Relaxed crystal structures

La2PdAg2Bi4 (P4/mmm), relaxed in r2SCAN+rVV10:
{"group": "P4/mmm", "cell": {"a": 5.306, "c": 8.729}, "sites": [["La", "2g", 0, 0, 0.2457], ["Pd", "1c", 0.5, 0.5, 0], ["Ag", "2h", 0.5, 0.5, 0.3141], ["Bi", "2e", 0, 0.5, 0.5], ["Bi", "2f", 0, 0.5, 0]]}

La2PdAg2Bi4 (P4mm), relaxed in r2SCAN+rVV10:
{"group": "P4mm", "cell": {"a": 4.595, "c": 11.372}, "sites": [["Ag", "2c", 0.5, 0, 0], ["Bi", "1a", 0, 0, 0.1521], ["La", "1b", 0.5, 0.5, 0.2706], ["Pd", "1a", 0, 0, 0.3852], ["Bi", "2c", 0.5, 0, 0.5242], ["La", "1a", 0, 0, 0.7627], ["Bi", "1b", 0.5, 0.5, 0.8338]]}

La2PdAg2Bi4 (Cmcm), relaxed in r2SCAN+rVV10:
{"group": "Cmcm", "cell": {"a": 4.641, "b": 44.194, "c": 4.634}, "sites": [["Ag", "4c", 0, 0.9818, 0.25], ["Ag", "4c", 0, 0.5181, 0.25], ["Bi", "4c", 0, 0.0598, 0.25], ["La", "4c", 0, 0.4219, 0.25], ["Bi", "4c", 0, 0.8633, 0.25], ["Bi", "4c", 0, 0.6367, 0.25], ["La", "4c", 0, 0.1963, 0.25], ["Bi", "4c", 0, 0.2848, 0.25], ["Pd", "4c", 0, 0.75, 0.25]]}

La2PdAgBi4 (Pccm), relaxed in r2SCAN+rVV10:
{"group": "Pccm", "cell": {"a": 6.562, "b": 10.182, "c": 6.572}, "sites": [["Pd", "2e", 0, 0, 0.25], ["Ag", "2f", 0.5, 0, 0.25], ["Bi", "2g", 0, 0.5, 0.25], ["Bi", "2h", 0.5, 0.5, 0.25], ["Bi", "4q", 0.2421, 0.1635, 0], ["La", "4q", 0.2493, 0.7591, 0]]}

La2PdAgBi4 (P4/nmm), relaxed in r2SCAN+rVV10:
{"group": "P4/nmm", "origin": 2, "cell": {"a": 4.62, "c": 20.654}, "sites": [["Pd", "2a", 0.75, 0.25, 0], ["Ag", "2b", 0.75, 0.25, 0.5], ["La", "2c", 0.25, 0.25, 0.1165], ["Bi", "2c", 0.25, 0.25, 0.9254], ["Bi", "4f", 0.75, 0.25, 0.2434], ["La", "2c", 0.25, 0.25, 0.6285], ["Bi", "2c", 0.25, 0.25, 0.41]]}

La2PdAg2Bi4 (P4/nmm), relaxed in r2SCAN+rVV10:
{"group": "P4/nmm", "origin": 2, "cell": {"a": 4.62, "c": 89.004}, "sites": [["Ag", "2a", 0.75, 0.25, 0], ["Ag", "2c", 0.25, 0.25, 0.0182], ["Ag", "2c", 0.25, 0.25, 0.9821], ["Ag", "4f", 0.75, 0.25, 0.0362], ["Bi", "2c", 0.25, 0.25, 0.057], ["La", "2c", 0.25, 0.25, 0.9336], ["Bi", "4f", 0.75, 0.25, 0.0956], ["La", "2c", 0.25, 0.25, 0.1253], ["Bi", "2c", 0.25, 0.25, 0.8658], ["Ag", "4f", 0.75, 0.25, 0.1551], ["Bi", "2c", 0.25, 0.25, 0.176], ["La", "2c", 0.25, 0.25, 0.8151], ["Bi", "4f", 0.75, 0.25, 0.2146], ["La", "2c", 0.25, 0.25, 0.2441], ["Bi", "2c", 0.25, 0.25, 0.7462], ["Pd", "4f", 0.75, 0.25, 0.2711], ["Bi", "2c", 0.25, 0.25, 0.2884], ["La", "2c", 0.25, 0.25, 0.702], ["Bi", "4f", 0.75, 0.25, 0.3275], ["La", "2c", 0.25, 0.25, 0.3571], ["Bi", "2c", 0.25, 0.25, 0.6334], ["Pd", "4f", 0.75, 0.25, 0.384], ["Bi", "2c", 0.25, 0.25, 0.4013], ["La", "2c", 0.25, 0.25, 0.589], ["Bi", "4f", 0.75, 0.25, 0.4405], ["La", "2c", 0.25, 0.25, 0.4702], ["Bi", "2c", 0.25, 0.25, 0.5209], ["Ag", "2b", 0.75, 0.25, 0.5]]}

La2PdAg2Bi4 (P4/nmm), relaxed in r2SCAN+rVV10:
{"group": "P4/nmm", "origin": 2, "cell": {"a": 4.663, "c": 22.152}, "sites": [["Pd", "2a", 0.75, 0.25, 0], ["Bi", "2c", 0.25, 0.25, 0.0634], ["La", "2c", 0.25, 0.25, 0.8794], ["Ag", "2c", 0.25, 0.25, 0.1841], ["Bi", "4f", 0.75, 0.25, 0.2625], ["La", "2c", 0.25, 0.25, 0.3829], ["Bi", "2c", 0.25, 0.25, 0.5833], ["Ag", "2b", 0.75, 0.25, 0.5]]}

La2PdAg2Bi4 (P21/m), relaxed in r2SCAN+rVV10:
{"group": "P2_1/m", "cell": {"a": 9.185, "b": 4.625, "c": 11.26, "beta": 90.83}, "sites": [["La", "2e", 0.1222, 0.25, 0.2498], ["La", "2e", 0.6408, 0.25, 0.2491], ["Pd", "2e", 0.1581, 0.25, 0.8723], ["Ag", "2e", 0.39, 0.25, 0.4907], ["Ag", "2e", 0.8257, 0.25, 0.5074], ["Bi", "2e", 0.1097, 0.25, 0.6348], ["Bi", "2e", 0.3941, 0.25, 0.0229], ["Bi", "2e", 0.6103, 0.25, 0.6868], ["Bi", "2e", 0.8768, 0.25, 0.9869]]}

La2PdAg2Bi4 (Amm2), relaxed in r2SCAN+rVV10:
{"group": "Amm2", "cell": {"a": 4.594, "b": 4.593, "c": 45.03}, "sites": [["Pd", "2b", 0.5, 0, 0.0174], ["Pd", "2a", 0, 0, 0.5187], ["Bi", "2a", 0, 0, 0.0524], ["La", "2b", 0.5, 0, 0.57], ["Bi", "2b", 0.5, 0, 0.1288], ["Bi", "2a", 0, 0, 0.6287], ["La", "2a", 0, 0, 0.1875], ["Bi", "2b", 0.5, 0, 0.7057], ["Ag", "2b", 0.5, 0, 0.2472], ["Ag", "2a", 0, 0, 0.7471], ["Bi", "2a", 0, 0, 0.2888], ["La", "2b", 0.5, 0, 0.8068], ["Bi", "2b", 0.5, 0, 0.3655], ["Bi", "2a", 0, 0, 0.8656], ["La", "2a", 0, 0, 0.4231], ["Bi", "2b", 0.5, 0, 0.942], ["Ag", "2b", 0.5, 0, 0.4828], ["Ag", "2a", 0, 0, 0.9816]]}

La2PdAg2Bi4 (P21/m), relaxed in r2SCAN+rVV10:
{"group": "P2_1/m", "cell": {"a": 4.626, "b": 4.623, "c": 88.849, "beta": 89.73}, "sites": [["Ag", "2e", 0.7534, 0.25, 0], ["Ag", "2e", 0.2517, 0.25, 0.0182], ["Ag", "2e", 0.2549, 0.25, 0.9821], ["Ag", "2e", 0.7496, 0.25, 0.0362], ["Ag", "2e", 0.7562, 0.25, 0.9638], ["Bi", "2e", 0.247, 0.25, 0.057], ["La", "2e", 0.2544, 0.25, 0.9336], ["Bi", "2e", 0.7427, 0.25, 0.0956], ["Bi", "2e", 0.7574, 0.25, 0.9044], ["La", "2e", 0.2399, 0.25, 0.1253], ["Bi", "2e", 0.261, 0.25, 0.8657], ["Ag", "2e", 0.7375, 0.25, 0.1551], ["Ag", "2e", 0.7629, 0.25, 0.8449], ["Bi", "2e", 0.2355, 0.25, 0.176], ["La", "2e", 0.2653, 0.25, 0.8151], ["Bi", "2e", 0.7314, 0.25, 0.2146], ["Bi", "2e", 0.7681, 0.25, 0.7854], ["La", "2e", 0.2297, 0.25, 0.2441], ["Bi", "2e", 0.2816, 0.25, 0.7462], ["Pd", "2e", 0.7613, 0.25, 0.271], ["Pd", "2e", 0.7882, 0.25, 0.7288], ["Bi", "2e", 0.255, 0.25, 0.2884], ["La", "2e", 0.2563, 0.25, 0.702], ["Bi", "2e", 0.7422, 0.25, 0.3276], ["Bi", "2e", 0.7574, 0.25, 0.6725], ["La", "2e", 0.2411, 0.25, 0.3571], ["Bi", "2e", 0.2704, 0.25, 0.6333], ["Pd", "2e", 0.7738, 0.25, 0.3839], ["Pd", "2e", 0.7767, 0.25, 0.6159], ["Bi", "2e", 0.2672, 0.25, 0.4013], ["La", "2e", 0.2442, 0.25, 0.589], ["Bi", "2e", 0.7543, 0.25, 0.4405], ["Bi", "2e", 0.7454, 0.25, 0.5595], ["La", "2e", 0.252, 0.25, 0.4702], ["Bi", "2e", 0.2488, 0.25, 0.5209], ["Ag", "2e", 0.7506, 0.25, 0.5]]}

LaPdBi2 (P21/m), relaxed in r2SCAN+rVV10:
{"group": "P2_1/m", "cell": {"a": 4.699, "b": 4.655, "c": 9.925, "beta": 90.76}, "sites": [["Pd", "2e", 0.7856, 0.25, 0.0006], ["Bi", "2e", 0.7503, 0.25, 0.4993], ["La", "2e", 0.2448, 0.25, 0.2362], ["Bi", "2e", 0.2739, 0.25, 0.8474]]}

La2PdAg2Bi4 (P4/nmm), relaxed in r2SCAN+rVV10:
{"group": "P4/nmm", "origin": 2, "cell": {"a": 4.617, "c": 44.552}, "sites": [["La", "2c", 0.25, 0.25, 0.0596], ["La", "2c", 0.25, 0.25, 0.2857], ["La", "2c", 0.25, 0.25, 0.5964], ["La", "2c", 0.25, 0.25, 0.8221], ["Pd", "4f", 0.75, 0.25, 0.2319], ["Ag", "2a", 0.75, 0.25, 0], ["Ag", "2c", 0.25, 0.25, 0.5], ["Ag", "4f", 0.75, 0.25, 0.4636], ["Bi", "2c", 0.25, 0.25, 0.1972], ["Bi", "2c", 0.25, 0.25, 0.4216], ["Bi", "2c", 0.25, 0.25, 0.7335], ["Bi", "2c", 0.25, 0.25, 0.9583], ["Bi", "4f", 0.75, 0.25, 0.1189], ["Bi", "4f", 0.75, 0.25, 0.3447]]}
